Relaxed point defects in Sr2Bi2O5 (Pnma)

Each is one defect in a periodic cell, named by the atoms that it adds and removes. Nearby atoms may have rearranged, and its site needn't be the most stable one. Unless it was free, the lattice is the bulk crystal's, which may come from another functional.

Sr in place of one O atom (Bi16O39Sr17, charge +4), loosely relaxed in r2SCAN:
72
Lattice="0 6.1841 -7.6715 0 -6.1841 -7.6715 -14.3894 0 0" pbc="T T T"
O -6.026 -0.107 -14.416
O -1.338 0.207 -14.258
Bi -11.694 -1.826 -12.995
O -13.075 -0.298 -12.935
Sr -0.936 -1.588 -12.565
O -3.658 -1.502 -12.546
Bi -9.858 1.373 -12.491
Sr -6.335 1.49 -12.499
O -8.415 -0.051 -12.28
Sr -13.306 1.178 -11.106
O -1.138 0.102 -10.681
O -5.647 -3.03 -10.551
O -5.771 -0.037 -10.595
Bi -2.451 1.677 -10.577
O -5.826 3.091 -10.635
O -1.359 -3.066 -10.489
Sr -7.794 -1.571 -10.465
Bi -4.295 -1.457 -10.512
O -10.685 1.626 -10.497
O -0.905 3.085 -10.277
Bi -11.764 -1.205 -8.8
O -3.307 -5.061 -8.654
O -13.126 -2.76 -8.68
Sr -0.892 -1.418 -8.659
O -13.11 0.409 -8.727
O -8.504 3.202 -8.663
Sr -1.546 5.237 -8.659
Sr -6.006 -4.584 -8.622
O -8.222 -3.366 -8.613
O -8.337 0.096 -8.646
O -3.241 1.37 -8.627
Sr -6.173 1.516 -8.621
Bi -9.788 1.591 -8.512
Sr -13.701 3.022 -8.478
Bi -10.091 -4.097 -8.295
O -9.89 -6.137 -7.617
O -11.607 3.706 -7.387
O -1.147 3.203 -7.06
Sr -13.699 -4.616 -6.933
O -1.43 -3.055 -6.825
Bi -4.578 4.6 -6.793
O -5.67 -3.011 -6.68
Sr -7.861 -1.518 -6.7
Bi -4.346 -1.423 -6.746
O -11.347 -0.945 -6.739
Bi -2.466 1.63 -6.671
Bi -2.826 -4.549 -6.596
O -5.852 -0.029 -6.595
O -1.029 0.146 -6.639
O -5.964 3.106 -6.599
Sr -8.062 4.55 -6.542
Sr -13.123 0.894 -6.265
O -13.097 -3.2 -5.057
O -8.477 -3.257 -4.909
O -13.109 2.921 -4.879
Bi -11.591 -1.827 -4.787
Sr -0.881 -1.591 -4.741
O -3.606 -1.465 -4.745
O -8.486 -0.041 -4.699
Sr -6.381 1.528 -4.709
Bi -9.918 1.412 -4.598
O -8.55 2.949 -4.597
O -12.969 -0.376 -4.294
O -1.279 0.206 -3.055
Sr -7.908 -1.768 -3.023
Bi -2.765 1.636 -3.035
Bi -4.482 -1.55 -2.809
O -5.966 -0.121 -2.829
Sr -13.563 1.588 -2.819
O -10.602 1.225 -2.499
Bi -11.184 -0.999 -1.302
O -13.125 -0.299 -0.985

Sr in place of one O atom (Bi16O39Sr17, charge -2), loosely relaxed in r2SCAN:
72
Lattice="0 6.1841 -7.6715 0 -6.1841 -7.6715 -14.3894 0 0" pbc="T T T"
O -1.323 0.132 -14.283
O -5.951 -0.155 -14.241
Bi -11.852 -1.514 -12.992
O -3.658 -1.452 -12.411
Sr -0.99 -1.497 -12.423
Sr -6.412 1.504 -12.443
O -8.85 0.198 -12.33
O -12.922 0.265 -12.208
Sr -10.777 0.363 -10.721
O -5.476 3.037 -10.671
O -5.742 -3.14 -10.584
Sr -7.939 -1.74 -10.568
Bi -2.871 1.505 -10.646
O -5.944 -0.134 -10.54
O -1.32 0.131 -10.465
Sr -13.824 1.745 -10.48
O -1.612 3.143 -10.539
O -1.362 -3.054 -10.43
Bi -4.442 -1.56 -10.435
O -9.272 -0.388 -9.053
O -12.725 -0.006 -8.753
O -7.94 3.001 -8.733
O -3.47 -4.889 -8.64
Bi -9.772 -4.748 -8.61
Sr -6.221 -4.736 -8.606
O -8.282 -3.259 -8.626
Sr -0.752 -1.49 -8.618
O -3.516 1.422 -8.619
Sr -6.061 1.566 -8.624
O -13.31 3.272 -8.618
Sr -0.896 4.826 -8.613
Bi -11.564 -1.763 -8.501
O -13.256 -2.988 -8.413
Bi -11.825 4.765 -8.376
Bi -9.631 1.819 -8.173
O -10.384 3.586 -6.942
O -1.583 -3.023 -6.776
Bi -4.448 -1.472 -6.82
Sr -8.354 -1.299 -6.817
O -6.108 -0.211 -6.77
O -1.21 0.171 -6.832
Sr -13.556 1.614 -6.76
O -1.503 3.151 -6.774
Sr -8.065 4.577 -6.7
Bi -4.421 4.651 -6.732
Sr -13.687 -4.602 -6.623
Bi -2.872 -4.628 -6.605
O -5.331 -3.311 -6.633
Bi -2.751 1.534 -6.627
O -5.636 3.006 -6.572
O -10.939 -1.706 -6.44
Bi -9.794 -4.132 -5.4
O -8.096 -2.961 -4.991
O -3.67 -1.172 -4.852
O -13.178 0.062 -4.859
Bi -9.941 1.659 -4.932
O -13.368 3.243 -4.916
Sr -0.991 -1.412 -4.846
Sr -6.441 1.426 -4.786
O -8.335 2.992 -4.763
O -13.377 -2.878 -4.713
O -8.59 0.066 -4.637
Bi -11.841 -1.494 -4.493
Bi -2.727 1.601 -2.952
Sr -7.891 -1.597 -2.931
O -5.848 -0.125 -2.906
O -1.298 0.138 -2.926
Sr -13.427 1.682 -2.863
O -10.676 1.9 -2.891
Bi -4.286 -1.467 -2.828
O -8.305 -0.05 -1.027
O -13.327 0.124 -0.976

Sr in place of one O atom (Bi16O39Sr17, charge +3, atomic moments summing to 0.7 μB), loosely relaxed in r2SCAN:
72
Lattice="0 6.1841 -7.6715 0 -6.1841 -7.6715 -14.3894 0 0" pbc="T T T"
O -1.884 -0.094 -14.508
O -5.127 0.311 -14.236
Bi -9.862 1.578 -12.489
O -3.581 -1.721 -12.367
Sr -0.926 -1.586 -12.431
Bi -11.64 -1.44 -12.365
O -13.105 0.029 -12.433
O -8.371 0.156 -12.442
Sr -6.349 1.668 -12.398
O -1.235 -3.373 -10.571
O -5.81 0.062 -10.567
Bi -2.508 1.518 -10.642
O -0.975 2.921 -10.602
O -5.895 3.265 -10.556
O -5.791 -2.929 -10.499
Sr -7.896 -1.445 -10.507
O -10.674 1.437 -10.506
Bi -4.392 -1.418 -10.407
O -1.165 -0.02 -10.403
Sr -13.35 1.361 -10.3
O -13.203 -3.166 -8.739
O -3.318 1.737 -8.681
O -8.522 3.122 -8.684
Sr -0.858 -4.847 -8.619
Sr -6.104 -4.529 -8.589
O -3.349 -4.159 -8.596
O -8.429 -3.061 -8.617
O -8.405 0.115 -8.584
Sr -6.25 1.682 -8.603
Sr -0.907 4.307 -8.581
Bi -11.761 4.692 -8.626
Bi -9.686 -4.669 -8.511
Bi -11.706 -1.752 -8.484
Sr -0.848 -1.552 -8.547
Bi -9.859 1.568 -8.531
O -13.057 3.096 -8.452
O -13.057 -0.205 -8.404
Bi -4.437 -1.467 -6.757
Sr -7.906 -1.458 -6.662
O -1.365 0.005 -6.728
Sr -8.151 4.646 -6.673
Bi -4.285 4.595 -6.715
O -10.912 4.902 -6.684
O -1.065 -3.411 -6.595
O -5.884 -2.925 -6.635
O -5.791 0.083 -6.618
Sr -13.614 1.478 -6.628
Bi -2.754 1.53 -6.644
O -1.252 2.938 -6.632
O -5.999 3.387 -6.615
Bi -3.01 -4.551 -6.459
Sr -13.108 -4.493 -6.511
O -11.673 -2.424 -6.444
O -12.988 3.194 -4.897
O -3.628 -1.697 -4.787
Sr -1.093 -1.516 -4.758
Bi -9.822 1.561 -4.825
Sr -6.326 1.703 -4.75
O -8.581 -3.005 -4.71
O -13.226 -0.243 -4.715
O -8.336 0.147 -4.726
O -8.506 3.127 -4.667
Bi -11.533 -1.434 -4.574
Sr -13.099 1.626 -3.089
Bi -3.021 1.665 -3.069
O -5.419 0.13 -2.882
Sr -7.853 -1.459 -2.844
O -10.585 1.411 -2.819
Bi -4.287 -1.601 -2.748
O -1.86 -0.07 -2.724
O -8.169 0.135 -0.932
O -13.296 -0.076 -0.798

Sr in place of one O atom (Bi16O39Sr17, charge +1, atomic moments summing to 0.7 μB), loosely relaxed in r2SCAN:
72
Lattice="0 6.1841 -7.6715 0 -6.1841 -7.6715 -14.3894 0 0" pbc="T T T"
O -1.87 -0.086 -14.508
O -5.12 0.322 -14.214
O -13.114 0.092 -12.509
O -3.578 -1.677 -12.353
Sr -0.895 -1.57 -12.445
Bi -11.643 -1.391 -12.449
O -8.401 0.127 -12.417
Bi -9.865 1.601 -12.435
Sr -6.358 1.644 -12.367
Bi -2.558 1.49 -10.617
O -1.233 -3.36 -10.545
O -5.781 -2.947 -10.502
Sr -7.933 -1.507 -10.505
O -5.843 0.027 -10.538
O -1.076 2.923 -10.549
O -5.887 3.249 -10.52
Bi -4.398 -1.428 -10.389
O -1.169 -0.016 -10.417
Sr -13.339 1.426 -10.352
O -10.662 1.423 -10.445
Bi -11.737 4.674 -8.781
O -13.193 -3.138 -8.731
Bi -11.611 -1.748 -8.689
O -3.408 1.657 -8.662
Sr -0.776 -4.83 -8.603
Sr -6.104 -4.54 -8.564
O -3.353 -4.132 -8.572
O -8.305 -3.126 -8.607
Sr -0.778 -1.534 -8.556
O -8.46 0.056 -8.562
Sr -6.289 1.653 -8.58
O -8.495 3.056 -8.644
Sr -0.86 4.339 -8.583
Bi -9.885 1.543 -8.466
O -13.068 3.1 -8.485
Bi -9.635 -4.678 -8.428
O -12.996 -0.201 -8.408
O -11.029 -2.54 -6.835
O -1.435 -0.011 -6.773
Bi -4.513 -1.475 -6.742
O -1.299 2.944 -6.656
Bi -4.285 4.609 -6.703
O -10.906 4.996 -6.745
O -1.054 -3.387 -6.618
O -5.952 -2.928 -6.589
Sr -8.092 -1.538 -6.61
O -5.849 0.085 -6.602
Sr -13.63 1.478 -6.647
Bi -2.794 1.522 -6.634
O -5.992 3.394 -6.597
Sr -8.202 4.615 -6.649
Bi -2.962 -4.528 -6.457
Sr -12.909 -4.287 -6.511
O -13.011 3.24 -4.94
O -3.662 -1.683 -4.782
Bi -9.858 1.46 -4.765
Sr -1.087 -1.51 -4.746
O -13.532 -0.04 -4.697
O -8.296 0.127 -4.651
Sr -6.357 1.687 -4.739
O -8.52 3.07 -4.692
O -8.476 -3.091 -4.626
Bi -11.93 -1.503 -4.64
Sr -12.996 1.641 -3.099
Bi -3.016 1.668 -3.028
O -5.39 0.134 -2.858
Sr -7.883 -1.495 -2.809
Bi -4.277 -1.608 -2.73
O -10.514 1.624 -2.725
O -1.923 -0.086 -2.645
O -13.267 -0.079 -0.949
O -8.117 0.091 -0.901

Sr in place of one O atom (Bi16O39Sr17, charge -1, atomic moments summing to 0.7 μB), loosely relaxed in r2SCAN:
72
Lattice="0 6.1841 -7.6715 0 -6.1841 -7.6715 -14.3894 0 0" pbc="T T T"
O -1.326 0.129 -14.296
O -5.959 -0.142 -14.241
Bi -11.84 -1.556 -13.03
O -3.658 -1.48 -12.428
Sr -0.986 -1.496 -12.44
Sr -6.383 1.52 -12.439
O -8.867 0.126 -12.32
O -12.904 0.219 -12.218
Sr -10.792 0.242 -10.72
O -5.751 -3.122 -10.575
Sr -7.901 -1.718 -10.551
O -5.919 -0.126 -10.555
Bi -2.854 1.517 -10.645
O -5.538 3.075 -10.64
O -1.329 -3.063 -10.454
O -1.314 0.132 -10.471
Sr -13.809 1.744 -10.503
O -1.579 3.14 -10.541
Bi -4.423 -1.559 -10.442
O -9.116 -0.23 -8.977
O -12.675 0.006 -8.757
O -8.044 2.968 -8.695
O -13.267 3.278 -8.65
O -3.472 -4.851 -8.649
Bi -9.776 -4.737 -8.591
Sr -6.216 -4.72 -8.599
O -8.307 -3.24 -8.619
Sr -0.777 -1.498 -8.627
O -3.531 1.442 -8.627
Sr -6.088 1.554 -8.64
Sr -0.901 4.813 -8.631
O -13.246 -2.974 -8.399
Bi -11.566 -1.774 -8.449
Bi -11.823 4.799 -8.414
Bi -9.776 1.883 -8.3
O -10.397 3.5 -6.918
O -1.559 -3.034 -6.776
Bi -4.454 -1.462 -6.819
Sr -8.297 -1.374 -6.787
O -6.106 -0.188 -6.77
O -1.217 0.163 -6.843
Sr -13.565 1.6 -6.789
O -1.46 3.141 -6.803
Sr -8.068 4.586 -6.667
Bi -4.446 4.647 -6.742
Sr -13.701 -4.601 -6.613
Bi -2.864 -4.628 -6.617
O -5.394 -3.271 -6.639
Bi -2.738 1.55 -6.644
O -5.702 3.029 -6.597
O -10.926 -1.694 -6.413
Bi -9.809 -4.178 -5.319
O -13.355 3.233 -4.959
O -8.12 -2.995 -4.935
Sr -1.001 -1.416 -4.851
O -13.171 0.067 -4.87
Bi -9.934 1.639 -4.88
O -3.682 -1.186 -4.844
Sr -6.408 1.441 -4.778
O -13.358 -2.88 -4.726
O -8.56 0.061 -4.663
O -8.345 2.982 -4.746
Bi -11.848 -1.482 -4.476
Bi -2.716 1.605 -2.964
Sr -7.869 -1.582 -2.916
O -5.85 -0.102 -2.888
O -1.287 0.141 -2.933
Sr -13.456 1.682 -2.877
O -10.687 1.91 -2.894
Bi -4.301 -1.461 -2.819
O -8.331 -0.05 -1.007
O -13.322 0.129 -0.978

Sr in place of one O atom (Bi16O39Sr17, charge -3, atomic moments summing to 0.6 μB), loosely relaxed in r2SCAN:
72
Lattice="0 6.1841 -7.6715 0 -6.1841 -7.6715 -14.3894 0 0" pbc="T T T"
O -1.299 0.171 -14.286
O -5.996 -0.18 -14.233
Bi -11.873 -1.524 -12.971
Sr -0.948 -1.453 -12.414
O -3.661 -1.365 -12.4
Sr -6.416 1.496 -12.432
O -8.814 0.174 -12.278
O -13.004 0.226 -12.158
Sr -10.796 0.383 -10.717
O -5.443 3.028 -10.668
O -5.721 -3.138 -10.595
Sr -7.947 -1.711 -10.592
Bi -2.883 1.516 -10.641
O -5.937 -0.121 -10.515
Sr -13.832 1.77 -10.454
O -1.635 3.165 -10.534
O -1.395 -3.021 -10.436
Bi -4.433 -1.549 -10.424
O -1.33 0.15 -10.448
O -9.277 -0.39 -9.062
O -8.25 -3.252 -8.668
O -12.722 -0.004 -8.725
O -7.901 3.068 -8.683
O -3.469 -4.876 -8.637
Bi -9.798 -4.701 -8.601
Sr -6.241 -4.735 -8.604
Bi -11.558 -1.811 -8.622
Sr -0.716 -1.47 -8.619
O -3.519 1.418 -8.611
Sr -6.053 1.582 -8.602
O -13.323 3.294 -8.576
Sr -0.891 4.838 -8.605
O -13.276 -3.017 -8.465
Bi -11.808 4.796 -8.465
Bi -9.592 1.825 -8.191
O -10.464 3.509 -6.929
O -1.603 -2.978 -6.779
Bi -4.446 -1.471 -6.82
Sr -8.385 -1.314 -6.832
O -6.113 -0.222 -6.782
O -1.178 0.208 -6.836
Sr -13.478 1.584 -6.765
O -1.583 3.214 -6.765
Sr -8.158 4.627 -6.676
Bi -4.412 4.677 -6.722
Sr -13.63 -4.605 -6.624
Bi -2.857 -4.607 -6.604
O -5.316 -3.321 -6.627
Bi -2.748 1.541 -6.618
O -10.943 -1.862 -6.511
O -5.524 2.962 -6.54
Bi -9.778 -4.144 -5.41
O -8.085 -2.963 -4.97
Bi -9.935 1.625 -4.958
O -13.163 0.03 -4.864
O -13.388 3.214 -4.924
Sr -0.95 -1.395 -4.849
O -3.68 -1.148 -4.849
Sr -6.441 1.419 -4.787
O -8.335 2.979 -4.769
O -13.38 -2.9 -4.694
O -8.554 0.053 -4.665
Bi -11.803 -1.532 -4.469
Bi -2.735 1.616 -2.955
Sr -7.929 -1.575 -2.92
O -5.868 -0.133 -2.891
O -1.307 0.153 -2.933
Sr -13.409 1.656 -2.885
O -10.693 1.701 -2.925
Bi -4.282 -1.454 -2.822
O -8.352 -0.027 -1.016
O -13.351 0.127 -0.983

Sr in place of one Bi atom (Bi15O40Sr17, charge -1), relaxed in r2SCAN:
72
Lattice="0 6.1841 -7.6715 0 -6.1841 -7.6715 -14.3894 0 0" pbc="T T T"
O -1.351 0.058 -14.466
O -5.926 -0.05 -14.318
O -13.197 -0.082 -12.599
Bi -9.994 1.547 -12.641
O -3.657 -1.525 -12.466
Sr -0.954 -1.548 -12.487
Bi -11.748 -1.533 -12.407
O -8.572 0.058 -12.402
Sr -6.489 1.547 -12.446
O -10.908 1.537 -10.785
O -5.828 -3.022 -10.563
O -5.837 -0.037 -10.62
Sr -13.415 1.544 -10.601
Bi -2.644 1.546 -10.625
O -5.837 3.132 -10.625
O -1.244 -3.148 -10.483
Sr -7.958 -1.486 -10.503
Bi -4.425 -1.517 -10.469
O -1.228 0.051 -10.49
O -1.226 3.04 -10.49
O -3.502 -4.637 -8.658
O -8.445 -3.168 -8.684
Bi -11.582 -1.56 -8.707
O -3.478 1.546 -8.664
Bi -11.58 4.652 -8.705
Bi -9.873 -4.638 -8.607
Sr -6.262 -4.637 -8.625
O -13.043 -3.018 -8.596
Sr -0.73 -1.535 -8.624
O -12.963 -0.026 -8.579
O -8.378 -0.044 -8.598
Sr -10.009 1.546 -8.612
Sr -6.423 1.547 -8.597
O -12.957 3.116 -8.581
O -8.381 3.138 -8.598
Sr -0.727 4.626 -8.624
Sr -13.645 -4.639 -6.763
O -1.351 -3.15 -6.789
Bi -4.519 -1.539 -6.759
O -1.334 0.062 -6.78
O -1.333 3.03 -6.779
Bi -4.521 4.633 -6.758
Bi -2.777 -4.638 -6.662
O -10.901 -1.491 -6.698
Sr -8.122 -1.517 -6.699
Sr -13.646 1.547 -6.721
Bi -2.771 1.546 -6.67
O -10.898 4.59 -6.698
Sr -8.121 4.608 -6.698
O -5.925 -3.04 -6.647
O -5.898 -0.037 -6.567
O -5.898 3.131 -6.562
O -13.193 -3.013 -4.923
O -13.157 -0.052 -4.855
Bi -9.941 1.546 -4.891
O -13.156 3.143 -4.854
O -3.656 -1.559 -4.795
Sr -0.954 -1.544 -4.814
O -8.572 -3.147 -4.727
Bi -11.747 -1.558 -4.732
O -8.542 0.058 -4.694
Sr -6.445 1.545 -4.721
O -8.541 3.032 -4.693
Bi -2.663 1.546 -2.951
O -5.826 -0.066 -2.889
Sr -13.438 1.545 -2.88
O -10.736 1.544 -2.923
Sr -7.956 -1.605 -2.83
Bi -4.425 -1.573 -2.799
O -1.243 0.057 -2.81
O -8.444 0.077 -1.014
O -13.041 -0.075 -0.925

Bi in place of one O atom (Bi17O39Sr16, charge +1), loosely relaxed in r2SCAN:
72
Lattice="0 6.1841 -7.6715 0 -6.1841 -7.6715 -14.3894 0 0" pbc="T T T"
O -1.362 0.059 -14.466
O -6.037 -0.037 -14.198
O -13.171 -0.099 -12.551
Bi -11.828 -1.685 -12.507
Sr -1.011 -1.571 -12.53
O -3.688 -1.538 -12.461
Sr -6.387 1.619 -12.368
O -8.814 0.292 -12.062
Bi -2.816 1.534 -10.655
O -5.821 -0.055 -10.586
Bi -10.562 0.678 -10.646
Sr -13.774 1.565 -10.617
O -5.741 3.176 -10.574
O -1.31 -3.138 -10.514
O -5.81 -3.031 -10.537
Sr -7.855 -1.589 -10.47
Bi -4.387 -1.541 -10.45
O -1.362 0.059 -10.524
O -1.417 3.049 -10.54
Bi -11.658 4.626 -8.78
O -3.528 -4.688 -8.672
Sr -0.804 -1.571 -8.674
O -12.735 -0.017 -8.748
O -3.544 1.526 -8.659
O -13.094 3.135 -8.736
Sr -0.811 4.657 -8.672
Bi -9.834 -4.672 -8.617
Sr -6.223 -4.629 -8.588
O -8.418 -3.149 -8.649
O -13.182 -3.036 -8.587
Bi -11.573 -1.758 -8.606
O -8.303 0.11 -8.576
Sr -6.139 1.58 -8.598
O -8.189 3.165 -8.586
Bi -9.581 1.722 -8.148
O -1.319 0.069 -6.867
O -1.365 3.048 -6.859
Sr -13.694 -4.667 -6.751
O -1.402 -3.142 -6.814
Bi -4.454 -1.524 -6.758
Sr -13.641 1.535 -6.848
O -10.907 4.568 -6.786
Bi -2.797 -4.65 -6.68
Sr -7.978 -1.461 -6.68
Bi -2.753 1.547 -6.687
Bi -4.568 4.694 -6.733
O -5.867 -3.023 -6.616
O -5.858 -0.023 -6.608
O -5.925 3.168 -6.572
Sr -8.123 4.686 -6.633
O -10.888 -1.874 -6.547
Bi -9.881 -4.229 -5.412
O -13.201 -0.055 -4.973
O -13.32 3.081 -4.959
Sr -1.013 -1.525 -4.867
O -13.276 -3.041 -4.827
O -8.386 -3.01 -4.754
O -3.647 -1.481 -4.786
Bi -9.935 1.571 -4.834
O -8.488 0.107 -4.72
Sr -6.393 1.57 -4.729
O -8.524 3.092 -4.67
Bi -11.854 -1.556 -4.646
Bi -2.708 1.544 -2.979
Sr -7.861 -1.491 -2.858
O -5.808 -0.034 -2.884
O -1.265 0.073 -2.874
Sr -13.518 1.536 -2.923
O -10.744 1.489 -2.873
Bi -4.352 -1.49 -2.773
O -8.388 0.056 -0.997
O -13.078 -0.076 -0.942

Bi in place of one O atom (Bi17O39Sr16, charge +3), loosely relaxed in r2SCAN:
72
Lattice="0 6.1841 -7.6715 0 -6.1841 -7.6715 -14.3894 0 0" pbc="T T T"
O -2.004 -0.16 -14.467
O -5.05 0.274 -14.254
Bi -11.725 -1.35 -12.489
O -13.246 0.125 -12.53
O -8.412 0.105 -12.46
Bi -9.852 1.576 -12.492
O -3.604 -1.794 -12.364
Sr -0.945 -1.582 -12.43
Sr -6.403 1.656 -12.368
O -5.831 0.021 -10.587
Bi -2.58 1.469 -10.611
O -1.072 2.893 -10.588
O -5.877 3.233 -10.554
O -5.86 -2.961 -10.506
Sr -7.947 -1.496 -10.535
O -10.713 1.479 -10.531
O -1.077 -3.408 -10.392
Bi -4.44 -1.479 -10.408
O -1.218 -0.06 -10.385
Sr -13.419 1.38 -10.354
Bi -11.763 4.635 -8.767
Bi -11.526 -1.557 -8.663
O -8.442 0.105 -8.659
O -8.499 3.092 -8.697
Sr -6.203 -4.537 -8.624
O -8.443 -3.088 -8.625
Sr -6.285 1.637 -8.609
O -3.348 1.687 -8.633
Sr -0.917 4.25 -8.602
Bi -9.736 -4.677 -8.473
O -3.264 -4.113 -8.509
Sr -0.73 -1.563 -8.535
O -13.039 -0.169 -8.513
Bi -9.874 1.577 -8.546
O -13.065 3.051 -8.513
Sr -0.747 -4.944 -8.376
O -12.943 -3.113 -8.417
Bi -4.492 -1.475 -6.759
O -10.978 4.882 -6.795
Sr -8.059 -1.475 -6.661
O -10.82 -1.412 -6.679
O -1.322 -0.04 -6.737
Sr -13.567 1.481 -6.653
Bi -4.278 4.465 -6.715
Sr -8.233 4.597 -6.688
O -5.858 -3.01 -6.623
O -5.884 0.037 -6.625
Bi -2.734 1.451 -6.609
O -1.271 2.903 -6.603
O -6.048 3.381 -6.598
Bi -3.234 -4.693 -6.443
O -0.71 -3.401 -6.403
Bi -13.073 -4.077 -6.255
O -13.047 3.253 -4.882
O -3.633 -1.623 -4.799
O -13.226 -0.171 -4.779
Bi -9.889 1.49 -4.8
O -8.51 -3.07 -4.679
Bi -11.71 -1.602 -4.746
Sr -1.068 -1.491 -4.699
O -8.366 0.124 -4.686
Sr -6.374 1.656 -4.749
O -8.599 3.085 -4.709
Sr -13.088 1.613 -3.034
Bi -2.872 1.681 -2.956
O -5.502 0.106 -2.863
Bi -4.314 -1.584 -2.762
Sr -7.867 -1.471 -2.836
O -10.595 1.473 -2.776
O -1.815 -0.081 -2.616
O -13.36 -0.238 -1.206
O -8.213 0.116 -0.911

Bi in place of one O atom (Bi17O39Sr16, charge +5), relaxed in r2SCAN:
72
Lattice="0 6.1841 -7.6715 0 -6.1841 -7.6715 -14.3894 0 0" pbc="T T T"
O -10.543 -0.725 -14.26
O -5.932 -0.015 -14.332
O -1.607 0.271 -14.139
Bi -11.699 -1.807 -12.873
O -13.239 -0.463 -12.733
O -3.722 -1.657 -12.484
Sr -1.169 -1.42 -12.489
Bi -9.855 1.467 -12.485
Sr -6.345 1.607 -12.432
O -8.374 0.082 -12.27
Sr -13.264 1.064 -10.857
O -1.129 -3.129 -10.642
O -5.748 0.021 -10.575
O -5.805 -2.967 -10.541
Sr -7.877 -1.529 -10.474
Bi -4.381 -1.487 -10.46
O -1.206 0.188 -10.534
O -10.707 1.426 -10.482
Bi -2.558 1.73 -10.485
O -5.894 3.165 -10.504
O -1.188 3.297 -10.07
O -13.032 -0.269 -8.835
O -3.345 -4.794 -8.674
O -8.295 -3.267 -8.657
Bi -11.679 -1.817 -8.708
Sr -0.818 -1.583 -8.684
Sr -6.092 -4.556 -8.63
O -8.297 0.177 -8.644
Sr -6.105 1.511 -8.58
Bi -13.849 3.439 -8.558
Sr -1.872 5.4 -8.605
Bi -9.895 -4.508 -8.472
O -13.141 -3.242 -8.518
Bi -10 1.274 -8.491
O -3.342 1.48 -8.529
O -9.137 3.245 -8.469
Bi -10.717 4.676 -8.539
O -0.978 3.303 -7.053
O -12.223 3.21 -6.908
O -1.418 -3.03 -6.762
Bi -4.455 -1.374 -6.754
O -0.986 0.155 -6.78
Bi -4.591 4.61 -6.754
Sr -13.822 -4.729 -6.691
O -5.793 -2.948 -6.695
Sr -7.973 -1.528 -6.664
O -11.297 -1.277 -6.665
Bi -2.349 1.664 -6.678
O -6.038 3.165 -6.651
Bi -2.966 -4.366 -6.573
O -5.934 0.022 -6.551
Sr -13.017 0.75 -6.634
Sr -8.004 4.693 -6.475
O -13.207 -3.239 -4.814
O -8.502 -3.149 -4.781
O -3.681 -1.554 -4.774
Sr -0.959 -1.56 -4.745
O -8.519 0.039 -4.689
Bi -9.979 1.47 -4.706
Sr -6.474 1.608 -4.719
O -8.668 3.063 -4.656
Bi -11.72 -1.818 -4.627
O -13.097 -0.278 -4.491
O -1.456 0.186 -3.075
Bi -2.755 1.769 -3.078
Sr -7.921 -1.582 -2.959
O -5.946 -0.022 -2.897
Bi -4.516 -1.49 -2.82
O -10.811 1.55 -2.717
Sr -13.59 1.21 -2.632
O -8.961 -0.217 -1.082
O -13.753 -0.686 -0.902

Bi in place of one O atom (Bi17O39Sr16, charge -1), loosely relaxed in r2SCAN:
72
Lattice="0 6.1841 -7.6715 0 -6.1841 -7.6715 -14.3894 0 0" pbc="T T T"
O -5.764 -0.051 -14.423
O -1.455 0.053 -14.45
Bi -9.482 1.548 -12.917
O -3.642 -1.596 -12.489
Sr -0.994 -1.566 -12.491
O -13.335 -0.072 -12.531
O -8.105 0.048 -12.5
Sr -6.124 1.547 -12.482
Bi -11.821 -1.49 -12.388
O -5.877 -3.027 -10.62
Sr -7.899 -1.498 -10.566
O -5.615 -0.038 -10.571
Bi -2.971 1.546 -10.628
O -5.624 3.132 -10.569
O -1.271 -3.152 -10.503
Bi -4.345 -1.653 -10.482
O -1.559 0.016 -10.502
Sr -13.983 1.544 -10.536
Bi -10.983 1.552 -10.544
O -1.554 3.072 -10.505
Sr -6.271 -4.638 -8.677
O -3.533 -4.643 -8.699
O -8.428 -3.14 -8.699
Bi -11.742 -1.522 -8.688
Bi -11.737 4.615 -8.688
Bi -9.869 -4.634 -8.583
O -13.166 -3.028 -8.567
Sr -0.862 -1.571 -8.612
O -13.241 -0.085 -8.572
O -8.104 0.021 -8.61
Sr -6.098 1.546 -8.606
O -3.545 1.551 -8.591
O -8.109 3.066 -8.606
O -13.236 3.178 -8.571
Sr -0.86 4.66 -8.615
Bi -9.453 1.541 -8.184
O -1.458 -3.149 -6.774
O -5.76 -3.043 -6.753
Bi -4.414 -1.488 -6.805
O -1.392 0.06 -6.756
O -1.388 3.031 -6.754
Bi -4.417 4.579 -6.804
Sr -13.727 -4.638 -6.736
Bi -2.874 -4.641 -6.676
O -10.968 -1.562 -6.691
Sr -7.992 -1.552 -6.705
Sr -13.672 1.548 -6.712
Sr -7.994 4.645 -6.705
O -10.968 4.666 -6.69
O -5.852 -0.043 -6.581
Bi -2.802 1.547 -6.6
O -5.853 3.132 -6.579
O -13.331 -3.02 -4.859
O -13.216 -0.059 -4.851
Bi -9.993 1.546 -4.86
O -8.104 -3.138 -4.831
O -3.643 -1.495 -4.817
Sr -0.995 -1.527 -4.819
Sr -6.482 1.545 -4.762
O -13.208 3.154 -4.848
Bi -11.824 -1.594 -4.717
O -8.553 0.046 -4.739
O -8.554 3.046 -4.736
Bi -2.674 1.545 -2.983
Sr -7.903 -1.596 -2.893
O -5.878 -0.066 -2.945
Sr -13.445 1.547 -2.867
O -10.738 1.544 -2.87
Bi -4.348 -1.441 -2.809
O -1.271 0.059 -2.833
O -8.431 0.054 -1.027
O -13.163 -0.063 -0.899
